Relaxed structures: I4/mmm Ca4Sb2O(001) on Fm-3m SrTe(100)

1 cell of Ca4Sb2O(001) on 1 of SrTe(100), with [100] along [011]; the film is strained by +0.9% and +0.9% in the plane and −0.3% along its normal. The learned potential PET-MAD placed the film on the substrate, for up to three pairs of terminations. DFT then relaxed up to 6 Å on each side of the interface, with the rest of the substrate held and the rest of the film rigid, and the same atoms of each slab alone.

The interface (12 Ca, 3 O, 6 Sb, 6 Sr and 6 Te atoms), relaxed in r2SCAN+rVV10:
33
Lattice="4.723 0 0 0 4.723 0 0 0 56" pbc="T T F"
Te 0.004 0.004 7.476
Sr 2.368 2.364 7.603
Sr 0.007 0.004 10.818
Te 2.365 2.365 10.861
Te 0 0 14.168
Sr 2.361 2.361 14.168
Sr 0 0 17.508
Te 2.361 2.361 17.508
Sr 2.347 2.349 20.821
Te 4.708 4.711 20.843
Te 2.334 2.341 24.132
Sr 4.696 4.702 24.193
Ca 2.326 2.333 27.243
Sb 4.687 4.694 27.587
O 2.324 2.332 29.823
Ca 4.686 2.332 29.835
Ca 2.325 4.694 29.835
Sb 4.686 4.693 32.077
Ca 2.324 2.332 32.499
Ca 4.686 4.693 35.253
Sb 2.325 2.332 35.675
Ca 4.686 2.332 37.926
Ca 2.324 4.693 37.927
O 4.686 4.694 37.927
Sb 2.325 2.332 40.178
Ca 4.686 4.694 40.6
Ca 2.324 2.332 43.355
Sb 4.686 4.693 43.776
Ca 4.686 2.33 46.032
Ca 2.324 4.692 46.031
O 2.324 2.33 46.092
Sb 4.683 4.694 48.306
Ca 2.324 2.332 48.542

The strained slab of I4/mmm Ca4Sb2O(001) alone (12 Ca, 3 O and 6 Sb atoms), relaxed in r2SCAN+rVV10:
21
Lattice="4.723 0 0 0 4.723 0 0 0 34.56" pbc="T T F"
Ca 2.32 2.33 6.66
Sb 4.679 4.692 6.896
O 2.321 2.329 9.11
Ca 4.682 2.328 9.173
Ca 2.322 4.69 9.173
Sb 4.683 4.691 11.434
Ca 2.321 2.33 11.856
Ca 4.683 4.691 14.61
Sb 2.321 2.329 15.032
Ca 4.683 2.33 17.283
Ca 2.321 4.691 17.285
O 4.683 4.691 17.284
Sb 2.321 2.33 19.536
Ca 4.683 4.691 19.958
Ca 2.321 2.33 22.712
Sb 4.683 4.691 23.134
O 2.321 2.328 25.449
Ca 4.683 2.328 25.39
Ca 2.321 4.69 25.388
Sb 4.679 4.691 27.664
Ca 2.321 2.329 27.9
